Relaxed structures from a DFT study of an O vacancy near the interface of amorphous Al2O3 on amorphous In3GaZn2O8

They can include metastable forms and reference structures, such as a clean host or a free molecule. Learned potentials proposed many of the starting structures, and made any amorphous part.

A periodic cell (Al52Ga10In30O157Zn20, charge +1, net moment 1 μB), relaxed in HSE06:
269
Lattice="11 0 0 0 11 0 0 0 26.1985" pbc="T T T"
O 0.322 10.056 0.214
O 7.531 9.463 0.258
In 8.249 3.518 0.394
O 5.533 7.183 0.617
In 2.585 3.761 0.658
Zn 6.899 0.218 0.799
Zn 3.586 0.347 0.771
O 9.247 5.164 1.036
Ga 5.744 5.303 1.042
O 5.993 3.201 1.142
In 3.47 7.475 1.102
O 1.315 7.708 1.145
In 9.376 9.089 1.086
O 3.872 5.229 1.422
In 0.103 6.011 1.419
Zn 0.06 2.437 1.613
O 9.189 2.268 1.728
O 3.267 9.681 1.758
O 3.301 2.043 1.93
Zn 1.329 9.705 1.952
O 1.053 3.994 2.289
O 5.851 0.143 2.445
O 9.468 7.492 2.421
O 0.867 0.813 2.574
O 8.864 10.495 2.6
Zn 8.47 5.73 2.722
In 5.365 2.142 2.775
O 6.531 5.672 2.758
O 3.921 7.278 3.165
Zn 4.127 5.18 3.417
Ga 10.34 0.105 3.492
Ga 2.346 1.548 3.484
Zn 8.887 2.721 3.555
O 0.582 6.522 3.642
In 4.261 9.46 3.589
O 0.261 9.454 3.651
O 7.172 1.964 3.972
O 9.449 4.508 4.045
Ga 10.211 7.752 4.127
O 4.729 3.511 4.19
O 6.145 8.944 4.169
In 7.259 10.709 4.157
O 3.487 0.339 4.322
In 0.655 4.46 4.328
Zn 2.333 7.114 4.316
O 10.049 1.478 4.631
In 6.431 6.931 4.565
O 1.775 2.591 4.906
O 2.683 5.279 4.851
O 8.542 7.163 5.021
O 2.964 8.701 5.275
Zn 1.2 9.495 5.396
In 6.318 2.917 5.609
O 8.784 10.188 5.64
O 6.854 5.023 5.665
O 10.833 8.131 5.918
O 6.298 0.463 5.995
Zn 4.302 0.528 6.065
In 8.963 5.026 6.059
In 3.125 3.87 6.208
O 0.119 4.873 6.322
O 5.248 7.06 6.323
In 9.156 1.071 6.489
Zn 1.172 1.584 6.524
O 4.544 2.414 6.625
O 8.117 2.967 6.756
In 8.854 8.428 6.846
O 1.208 10.665 6.879
Zn 0.377 6.613 7.073
In 3.895 8.306 7.173
Zn 5.871 5.521 7.281
O 10.626 1.981 7.545
O 9.349 6.46 7.649
O 4.266 10.364 7.713
O 2.171 2.775 7.792
O 1.785 7.808 7.923
O 4.171 4.76 8.043
In 6.428 10.778 8
O 7.211 8.802 8.094
Ga 0.955 9.521 8.257
O 8.346 0.596 8.399
In 4.046 2.592 8.705
In 7.764 2.793 8.85
O 5.923 1.701 8.941
O 6.842 4.847 8.882
O 10.21 9.221 8.857
In 0.376 3.036 9.103
Zn 8.639 5.627 9.249
O 4.339 8.057 9.296
O 9.438 3.86 9.693
Zn 2.323 7.472 9.832
O 1.833 9.808 9.866
In 3.924 10.155 9.932
In 4.886 5.314 9.967
In 6.599 8.255 10.007
In 9.316 0.093 10.146
O 6.011 10.275 10.232
O 3.202 1.238 10.414
O 10.874 1.391 10.431
O 1.818 3.807 10.373
O 8.544 7.22 10.433
Ga 10.187 8.084 10.375
O 4.735 3.375 10.63
O 0.581 6.963 10.676
Zn 1.447 0.468 10.876
Zn 6.011 1.558 10.94
O 7.983 1.672 10.856
O 3.235 6.259 11.105
O 6.043 6.552 11.135
Ga 3.126 2.89 11.41
O 9.857 9.548 11.543
In 9.212 2.975 11.846
In 1.421 5.307 11.87
O 3.693 9.542 12.042
Zn 7.902 6.384 12.15
In 4.501 7.478 12.298
O 10.827 4.016 12.412
O 7.929 4.525 12.582
O 5.273 1.257 12.69
O 6.223 8.603 12.669
Zn 5.461 10.364 12.849
O 2.82 3.876 12.878
O 9.951 1.399 13.289
Ga 9.892 8.977 13.315
Ga 0.772 1.379 13.517
O 8.661 7.598 13.502
In 2.425 9.34 13.663
O 0.58 8.339 13.756
O 0.935 5.62 14.022
O 3.414 7.467 13.998
Al 10.952 4.186 14.146
Ga 5.87 2.053 14.215
O 5.652 3.894 14.216
Al 7.503 4.208 14.266
Zn 3.798 4.383 14.396
O 7.674 2.413 14.461
O 1.447 10.979 14.489
In 7.089 8.502 14.587
O 0.904 2.804 14.681
O 6.328 10.453 14.682
O 9.431 9.948 14.832
O 9.428 4.497 14.979
Al 0.712 7.042 14.965
In 9.101 1.084 15.223
O 7.26 5.681 15.343
O 3.041 9.336 15.705
O 5.223 1.563 15.926
O 4.026 5.736 15.907
Al 8.949 5.936 15.938
O 10.171 7.232 15.857
Al 3.622 7.592 15.864
O 5.601 7.656 15.931
O 2.994 3.502 16.25
O 1.899 6.857 16.216
Al 6.124 0.056 16.305
Al 9.751 8.951 16.303
Al 1.839 10.512 16.258
Al 5.749 5.829 16.385
Al 1.197 2.617 16.458
O 8.052 8.482 16.599
O 10.362 2.06 16.661
Al 2.347 5.167 16.696
O 7.803 0.403 16.791
O 2.027 1.132 16.871
O 0.289 9.712 16.904
Al 4.521 2.856 16.963
O 0.632 4.291 16.982
O 5.725 4.161 17.215
Al 9.769 3.562 17.409
O 5.473 9.826 17.384
O 8.877 5.137 17.51
Al 6.519 8.259 17.482
O 8.033 2.876 17.843
O 6.609 6.396 17.948
O 3.832 7.733 17.859
Al 7.253 4.448 18.11
O 2.582 10.253 18.189
Al 4.07 9.387 18.345
Al 7.896 1.222 18.354
O 2.517 5.287 18.445
O 4.181 2.028 18.454
Al 2.518 1.129 18.713
Al 0.822 9.62 18.653
O 1.412 2.575 18.808
Al 2.682 6.95 18.947
Al 1.091 4.363 19.112
O 1.309 8.002 19.147
O 6.442 0.609 19.159
O 10.193 3.496 19.189
O 6.788 8.54 19.236
O 10.139 9.101 19.251
O 9.32 0.883 19.355
O 0.021 5.755 19.438
O 0.783 0.208 19.547
Al 10.876 1.851 19.543
Al 7.187 6.81 19.684
O 7.478 4.761 19.862
Al 10.646 7.445 19.897
Al 5.051 1.557 19.97
Al 9.412 5.053 19.955
O 8.903 6.821 20.01
O 4.5 9.374 20.133
Al 6.348 10.001 20.285
Al 9.46 10.354 20.253
O 3.328 0.89 20.397
O 3.402 6.786 20.546
O 1.812 4.322 20.911
O 5.903 6.407 20.868
O 5.883 2.856 20.967
O 7.947 10.22 21.051
O 0.427 1.904 21.275
Al 6.104 4.657 21.328
Al 4.796 7.783 21.29
O 5.543 0.388 21.382
Al 0.934 0.19 21.458
O 2.057 9.831 21.55
Al 3.77 10.497 21.479
O 9.807 4.651 21.632
O 0.126 7.438 21.61
Al 2.913 5.512 21.654
O 10.39 10.409 21.727
O 6.134 8.815 21.95
Al 1.342 3.104 22.097
O 4.329 4.589 22.223
Al 6.479 1.702 22.302
Al 1.667 8.162 22.389
Al 0.075 5.77 22.521
O 3.592 8.27 22.58
Al 7.522 9.595 22.643
O 8.137 2.309 22.696
O 7.149 4.867 22.834
O 1.848 6.314 22.807
O 2.726 2.421 23.021
Al 8.791 4.115 22.984
O 0.601 4.055 23.334
O 3.949 10.924 23.288
O 0.982 0.413 23.432
Al 10.415 10.005 23.425
Al 4.111 3.403 23.523
O 8.938 8.913 23.462
O 6.999 0.097 23.556
O 5.552 2.386 23.691
O 9.775 5.902 23.758
Al 2.613 0.857 23.878
O 0.7 8.803 23.859
O 4.967 6.448 24.099
Al 6.513 5.772 24.238
Al 4.099 7.913 24.213
Al 8.511 1.508 24.256
Al 5.38 10.814 24.335
Al 9.205 7.395 24.411
O 9.799 0.322 24.56
O 9.315 3.368 24.606
O 7.511 7.128 24.836
O 5.344 9.11 24.806
Al 0.052 3.825 24.967
O 3.99 3.389 25.307
Al 0.497 0.589 25.358
O 2.777 8.056 25.354
O 2.316 0.605 25.553
Al 5.665 2.581 25.593
O 6.579 4.633 25.591
Al 0.974 8.405 25.622
O 7.435 1.791 25.652
O 5.163 0.759 25.83
O 10.215 7.776 25.8
Al 6.501 8.219 25.812
O 0.416 2.306 25.857
O 1.004 4.913 25.983

A periodic cell (Al52Ga10In30O157Zn20, charge +1, net moment 1 μB), relaxed in HSE06:
269
Lattice="11 0 0 0 11 0 0 0 26.1985" pbc="T T T"
O 0.338 10.042 0.216
O 7.534 9.448 0.256
In 8.248 3.513 0.388
O 5.521 7.167 0.614
In 2.591 3.72 0.669
Zn 6.922 0.213 0.787
Zn 3.602 0.316 0.784
O 9.28 5.138 1.029
Ga 5.737 5.283 1.038
O 5.989 3.186 1.128
In 3.466 7.455 1.119
In 9.384 9.075 1.078
O 1.315 7.687 1.153
O 3.868 5.199 1.436
In 0.133 5.973 1.445
Zn 0.06 2.405 1.627
O 9.184 2.256 1.714
O 3.271 9.653 1.781
O 3.296 2.011 1.947
Zn 1.33 9.704 1.959
O 1.062 3.954 2.319
O 5.86 0.145 2.42
O 9.493 7.467 2.398
O 0.868 0.789 2.598
O 8.872 10.484 2.582
O 6.558 5.648 2.725
Zn 8.491 5.714 2.706
In 5.367 2.131 2.763
O 3.922 7.231 3.188
Zn 4.078 5.124 3.433
Ga 10.329 0.082 3.516
Ga 2.344 1.529 3.516
Zn 8.877 2.721 3.536
In 4.236 9.424 3.63
O 0.585 6.474 3.664
O 0.257 9.429 3.651
O 7.169 1.966 3.965
O 9.458 4.498 4.053
Ga 10.22 7.726 4.104
O 6.145 8.935 4.13
In 7.248 10.709 4.124
O 4.706 3.465 4.192
Zn 2.335 7.063 4.348
O 3.471 0.304 4.352
In 0.648 4.4 4.37
In 6.413 6.913 4.501
O 10.042 1.494 4.609
O 2.658 5.226 4.892
O 1.78 2.547 4.966
O 8.531 7.156 4.978
O 2.953 8.651 5.302
Zn 1.196 9.464 5.394
In 6.291 2.897 5.605
O 6.83 5.007 5.612
O 8.796 10.213 5.587
O 10.824 8.104 5.904
O 6.271 0.463 5.958
In 8.92 5.018 6.049
Zn 4.273 0.535 6.1
In 3.107 3.847 6.292
O 5.248 7.058 6.255
O 0.096 4.806 6.388
In 9.152 1.105 6.467
Zn 1.228 1.512 6.613
O 4.554 2.409 6.697
O 8.092 2.986 6.763
In 8.839 8.436 6.77
O 1.225 10.604 6.883
Zn 0.328 6.591 7.047
Zn 5.844 5.527 7.224
In 3.917 8.255 7.193
O 10.638 1.959 7.546
O 9.321 6.475 7.611
O 4.279 10.313 7.716
O 2.197 2.714 7.886
In 6.437 10.778 7.945
O 4.138 4.8 8.019
O 1.778 7.762 7.971
O 7.247 8.836 8.04
Ga 1.013 9.512 8.319
O 8.348 0.611 8.363
In 4.073 2.628 8.82
O 6.806 4.936 8.831
In 7.689 2.832 8.857
In 0.298 3.305 8.915
O 10.252 9.286 8.901
O 5.942 1.66 8.971
Zn 8.603 5.686 9.233
O 4.537 7.966 9.249
Zn 1.92 6.675 9.594
O 9.318 3.901 9.675
O 1.426 4.743 9.797
O 1.834 10.118 9.826
In 4.881 5.458 9.922
In 6.637 8.233 9.935
In 3.881 10.017 9.918
In 9.524 0.173 10.018
O 5.97 10.232 10.24
O 10.932 1.651 10.391
O 8.544 7.271 10.416
Ga 10.182 8.167 10.442
O 3.391 1.323 10.54
O 4.86 3.526 10.587
Zn 1.553 0.796 10.825
Zn 6.261 1.091 10.869
O 8.096 1.59 10.853
O 0.537 7.113 10.92
O 3.243 6.267 11.101
O 6.077 6.597 11.193
O 9.836 9.651 11.556
Ga 3.951 2.59 11.849
In 9.294 2.976 11.774
In 1.505 5.209 11.87
Zn 7.904 6.39 12.139
O 3.656 9.594 12.061
In 4.477 7.503 12.277
O 10.953 3.921 12.405
O 8.006 4.516 12.556
O 5.238 1.383 12.655
O 2.936 3.728 12.81
O 6.133 8.678 12.76
Zn 5.279 10.383 12.961
O 9.976 1.437 13.309
Ga 9.872 9.008 13.29
Ga 0.804 1.401 13.489
O 8.625 7.641 13.476
In 2.347 9.305 13.637
O 0.525 8.332 13.798
O 1.004 5.57 14.033
O 3.379 7.461 13.979
O 5.649 3.853 14.145
Al 10.985 4.153 14.14
Al 7.518 4.199 14.217
Ga 5.926 2.02 14.3
Zn 3.786 4.383 14.402
O 7.698 2.419 14.494
O 1.438 10.978 14.476
In 7.092 8.593 14.585
O 0.944 2.794 14.703
O 6.291 10.615 14.665
O 9.398 9.954 14.825
O 9.456 4.499 14.939
Al 0.702 7.005 14.954
In 9.139 1.088 15.226
O 7.258 5.647 15.32
O 3.043 9.341 15.678
O 10.156 7.212 15.847
Al 3.615 7.598 15.838
O 4.032 5.742 15.881
Al 8.947 5.909 15.91
O 5.608 7.67 15.912
O 5.209 1.593 15.979
O 1.892 6.86 16.213
Al 1.841 10.513 16.236
O 2.995 3.517 16.259
Al 9.756 8.941 16.279
Al 6.12 0.093 16.352
Al 5.758 5.843 16.365
Al 1.204 2.613 16.479
O 8.042 8.52 16.581
O 10.372 2.059 16.678
Al 2.336 5.176 16.693
O 7.808 0.417 16.793
O 2.042 1.126 16.87
O 0.288 9.71 16.891
Al 4.506 2.889 17
O 0.631 4.292 16.993
O 5.723 4.18 17.213
Al 9.775 3.56 17.422
O 5.468 9.826 17.373
O 8.878 5.128 17.488
Al 6.521 8.262 17.471
O 3.836 7.728 17.848
O 8.033 2.877 17.852
O 6.625 6.406 17.929
Al 7.258 4.454 18.099
O 2.584 10.245 18.185
Al 4.069 9.379 18.342
Al 7.902 1.225 18.361
O 2.522 5.287 18.442
O 4.172 2.048 18.48
Al 0.823 9.617 18.642
Al 2.516 1.119 18.717
O 1.411 2.571 18.797
Al 2.687 6.949 18.942
O 6.436 0.607 19.145
Al 1.093 4.363 19.11
O 1.312 7.999 19.14
O 10.195 3.495 19.197
O 6.789 8.541 19.226
O 10.144 9.1 19.25
O 9.323 0.883 19.362
O 0.021 5.753 19.437
O 0.788 0.205 19.543
Al 10.879 1.847 19.546
Al 7.191 6.811 19.677
O 7.483 4.767 19.852
Al 10.651 7.444 19.895
Al 5.052 1.555 19.979
Al 9.415 5.053 19.962
O 8.907 6.821 20.01
O 4.502 9.367 20.129
Al 6.35 9.995 20.281
Al 9.467 10.35 20.254
O 3.327 0.88 20.401
O 3.403 6.782 20.543
O 1.814 4.315 20.909
O 5.906 6.403 20.859
O 5.897 2.85 20.969
O 7.95 10.215 21.044
O 0.437 1.898 21.275
Al 6.109 4.652 21.326
Al 4.798 7.776 21.29
O 5.549 0.383 21.376
Al 0.943 0.185 21.461
O 2.06 9.819 21.547
Al 3.772 10.487 21.478
O 9.815 4.645 21.634
O 0.132 7.432 21.61
Al 2.916 5.506 21.65
O 10.396 10.407 21.728
O 6.138 8.809 21.942
Al 1.347 3.1 22.101
O 4.333 4.582 22.215
Al 6.489 1.692 22.306
Al 1.672 8.155 22.389
Al 0.08 5.764 22.525
O 3.597 8.26 22.583
Al 7.525 9.588 22.637
O 8.147 2.303 22.698
O 7.155 4.863 22.831
O 1.853 6.306 22.806
O 2.734 2.419 23.023
Al 8.8 4.115 22.989
O 0.606 4.048 23.342
O 3.955 10.916 23.283
O 0.996 0.409 23.432
Al 10.419 9.992 23.425
O 6.997 0.085 23.549
Al 4.118 3.402 23.523
O 8.941 8.904 23.453
O 5.558 2.385 23.688
O 9.771 5.894 23.755
Al 2.627 0.854 23.882
O 0.71 8.798 23.859
O 4.966 6.429 24.094
Al 6.516 5.765 24.236
Al 4.098 7.894 24.218
Al 8.534 1.511 24.259
Al 5.383 10.793 24.332
Al 9.203 7.388 24.408
O 9.81 0.311 24.561
O 9.328 3.354 24.607
O 7.51 7.123 24.835
O 5.343 9.092 24.805
Al 0.066 3.807 24.979
O 3.995 3.374 25.308
Al 0.513 0.572 25.359
O 2.779 8.036 25.361
O 2.333 0.591 25.557
O 7.441 1.78 25.643
Al 5.666 2.558 25.586
O 6.59 4.63 25.591
Al 0.978 8.389 25.626
O 5.166 0.742 25.823
O 10.218 7.776 25.786
Al 6.498 8.206 25.818
O 0.428 2.286 25.866
O 1.023 4.886 25.998

A periodic cell (Al52Ga10In30O157Zn20), relaxed in HSE06:
269
Lattice="11 0 0 0 11 0 0 0 26.1985" pbc="T T T"
O 7.544 9.46 0.246
O 0.339 10.05 0.209
In 8.254 3.522 0.394
O 5.541 7.184 0.614
In 2.596 3.758 0.658
Zn 6.93 0.216 0.805
Zn 3.606 0.34 0.777
O 9.252 5.166 1.04
Ga 5.753 5.302 1.044
O 6.002 3.196 1.134
In 3.479 7.476 1.105
O 1.324 7.704 1.14
In 9.386 9.083 1.084
O 3.88 5.23 1.417
In 0.112 6.006 1.427
Zn 0.065 2.432 1.618
O 9.193 2.269 1.723
O 3.275 9.678 1.761
O 3.307 2.043 1.919
Zn 1.337 9.703 1.959
O 1.058 3.993 2.284
O 5.863 0.141 2.433
O 9.475 7.489 2.416
O 0.875 0.807 2.567
O 8.865 10.495 2.58
Zn 8.474 5.731 2.734
In 5.374 2.135 2.77
O 6.535 5.676 2.755
O 3.914 7.278 3.168
Zn 4.136 5.186 3.421
Ga 10.34 0.094 3.486
Ga 2.352 1.554 3.478
Zn 8.887 2.719 3.554
O 0.587 6.521 3.629
In 4.251 9.455 3.606
O 0.266 9.452 3.652
O 7.172 1.963 3.972
O 9.45 4.504 4.048
Ga 10.211 7.746 4.128
O 4.747 3.515 4.162
O 6.141 8.941 4.165
In 7.256 10.709 4.166
O 3.503 0.353 4.31
In 0.661 4.462 4.327
Zn 2.329 7.116 4.33
O 10.046 1.472 4.611
In 6.433 6.931 4.588
O 2.694 5.28 4.848
O 1.778 2.603 4.887
O 8.542 7.166 5.014
O 2.942 8.718 5.274
Zn 1.175 9.499 5.434
In 6.303 2.934 5.601
O 8.791 10.191 5.625
O 6.854 5.043 5.675
O 10.824 8.126 5.909
O 6.294 0.463 5.992
Zn 4.302 0.548 6.067
In 8.973 5.008 6.075
In 3.096 3.904 6.253
O 0.14 4.922 6.302
O 5.205 7.048 6.317
In 9.156 1.076 6.482
Zn 1.152 1.606 6.504
O 4.531 2.437 6.615
O 8.086 2.972 6.742
In 8.863 8.432 6.856
O 1.125 10.695 6.901
Zn 0.378 6.639 7.103
In 3.877 8.316 7.184
Zn 5.855 5.526 7.299
O 10.586 2.164 7.407
O 9.343 6.448 7.654
O 4.252 10.377 7.697
O 2.159 2.765 7.777
O 1.774 7.854 7.924
In 6.424 10.78 8.005
O 4.149 4.76 8.056
O 7.192 8.793 8.058
Ga 0.939 9.574 8.316
O 8.355 0.594 8.386
In 4.027 2.565 8.712
In 7.763 2.786 8.842
O 10.183 9.189 8.834
O 5.93 1.708 8.93
O 6.817 4.843 8.889
In 0.363 2.986 9.097
Zn 8.625 5.604 9.254
O 4.345 8.081 9.287
O 9.419 3.837 9.7
Zn 2.279 7.561 9.867
O 1.827 9.772 9.924
In 3.913 10.181 9.94
In 4.833 5.289 9.998
In 6.555 8.229 9.964
In 9.294 0.081 10.162
O 10.935 1.253 10.215
O 6.017 10.257 10.217
O 3.232 1.22 10.31
O 1.805 3.775 10.361
O 8.497 7.205 10.417
Ga 10.143 8.064 10.358
O 0.537 6.945 10.648
O 4.695 3.35 10.653
Zn 5.984 1.615 10.939
O 7.971 1.664 10.86
Zn 1.466 0.48 11.088
O 3.201 6.306 11.088
O 6 6.545 11.137
Ga 3.06 2.815 11.426
O 9.81 9.515 11.534
In 1.418 5.304 11.833
In 9.178 2.974 11.875
Zn 7.859 6.39 12.146
O 3.713 9.548 12.061
In 4.477 7.492 12.311
O 10.792 4.062 12.365
O 7.894 4.526 12.584
O 5.282 1.245 12.692
O 6.229 8.576 12.688
O 2.853 3.937 12.83
Zn 5.489 10.351 12.831
O 9.982 1.42 13.252
Ga 9.905 8.947 13.303
Ga 0.875 1.33 13.362
O 8.671 7.566 13.506
O 0.598 8.329 13.735
In 2.415 9.415 13.68
O 0.95 5.597 14.018
O 3.391 7.508 14.012
Al 10.966 4.16 14.097
Ga 5.884 2.036 14.215
O 5.656 3.877 14.245
Al 7.502 4.197 14.27
Zn 3.8 4.38 14.374
O 7.687 2.403 14.451
O 0.927 2.775 14.599
In 7.113 8.502 14.587
O 1.373 10.972 14.573
O 6.345 10.449 14.676
O 9.43 9.922 14.815
Al 0.74 7.031 14.941
O 9.451 4.48 14.96
In 9.156 1.075 15.164
O 7.278 5.667 15.349
O 3.045 9.351 15.741
O 10.194 7.225 15.842
O 5.244 1.55 15.932
O 4.037 5.741 15.899
Al 8.978 5.921 15.914
Al 3.62 7.601 15.861
O 5.616 7.654 15.933
O 3.018 3.492 16.214
O 1.904 6.844 16.22
Al 6.158 0.05 16.299
Al 9.766 8.942 16.292
Al 1.821 10.523 16.278
Al 1.203 2.595 16.351
Al 5.76 5.827 16.378
O 10.382 2.055 16.623
O 8.07 8.477 16.605
Al 2.367 5.152 16.684
O 7.839 0.401 16.771
O 2.025 1.15 16.905
Al 4.541 2.853 16.948
O 0.282 9.707 16.937
O 0.67 4.245 16.989
O 5.739 4.161 17.214
Al 9.796 3.545 17.394
O 5.494 9.827 17.386
O 8.907 5.128 17.495
Al 6.535 8.254 17.478
O 8.052 2.872 17.83
O 6.629 6.389 17.946
O 3.843 7.734 17.86
Al 7.277 4.447 18.093
O 2.583 10.265 18.216
Al 7.923 1.216 18.332
Al 4.073 9.393 18.328
O 2.54 5.276 18.439
O 4.202 2.039 18.451
Al 2.54 1.15 18.721
Al 0.829 9.616 18.675
O 1.441 2.567 18.909
Al 2.696 6.941 18.94
O 6.467 0.608 19.149
Al 1.114 4.348 19.102
O 10.204 3.484 19.181
O 1.325 7.994 19.154
O 6.806 8.532 19.235
O 10.152 9.087 19.279
O 9.332 0.885 19.359
O 0.04 5.742 19.429
O 0.769 0.192 19.587
Al 10.891 1.849 19.573
Al 7.206 6.802 19.676
O 7.495 4.752 19.852
Al 9.432 5.037 19.945
Al 10.662 7.431 19.897
Al 5.077 1.556 19.96
O 8.922 6.804 20.011
O 4.516 9.373 20.125
Al 6.367 9.999 20.27
Al 9.484 10.357 20.259
O 3.356 0.891 20.396
O 3.418 6.78 20.542
O 1.817 4.338 20.93
O 5.921 6.402 20.862
O 5.903 2.853 20.966
O 7.963 10.215 21.046
O 0.417 1.897 21.316
Al 6.125 4.652 21.318
Al 4.812 7.783 21.277
O 5.568 0.384 21.375
Al 0.935 0.184 21.48
Al 3.787 10.498 21.471
O 9.827 4.64 21.627
O 0.148 7.423 21.611
O 2.072 9.833 21.562
Al 2.931 5.516 21.661
O 10.392 10.403 21.75
O 6.148 8.809 21.947
Al 1.354 3.105 22.099
O 4.346 4.585 22.221
Al 6.497 1.698 22.299
Al 1.682 8.158 22.391
Al 0.098 5.76 22.52
O 3.61 8.265 22.575
Al 7.535 9.591 22.636
O 8.153 2.307 22.697
O 7.164 4.864 22.83
O 1.87 6.316 22.821
O 2.739 2.415 23.02
Al 8.81 4.116 22.982
O 0.618 4.055 23.342
O 3.968 10.923 23.284
O 0.998 0.401 23.45
Al 10.42 9.994 23.442
Al 4.126 3.398 23.518
O 8.944 8.905 23.466
O 7.015 0.092 23.553
O 5.567 2.382 23.688
O 9.785 5.896 23.749
Al 2.632 0.851 23.881
O 0.709 8.794 23.86
O 4.977 6.441 24.098
Al 6.523 5.767 24.234
Al 4.111 7.908 24.209
Al 8.527 1.508 24.258
Al 5.397 10.808 24.332
Al 9.215 7.386 24.409
O 9.81 0.319 24.569
O 9.329 3.366 24.606
O 7.521 7.12 24.834
O 5.357 9.104 24.8
Al 0.066 3.82 24.972
O 4.002 3.384 25.303
Al 0.517 0.585 25.36
O 2.792 8.056 25.351
O 2.337 0.604 25.557
O 7.448 1.788 25.649
Al 5.675 2.572 25.591
O 6.59 4.634 25.59
Al 0.986 8.399 25.623
O 5.178 0.753 25.825
O 10.224 7.772 25.795
Al 6.512 8.214 25.809
O 0.431 2.301 25.859
O 1.013 4.912 25.983
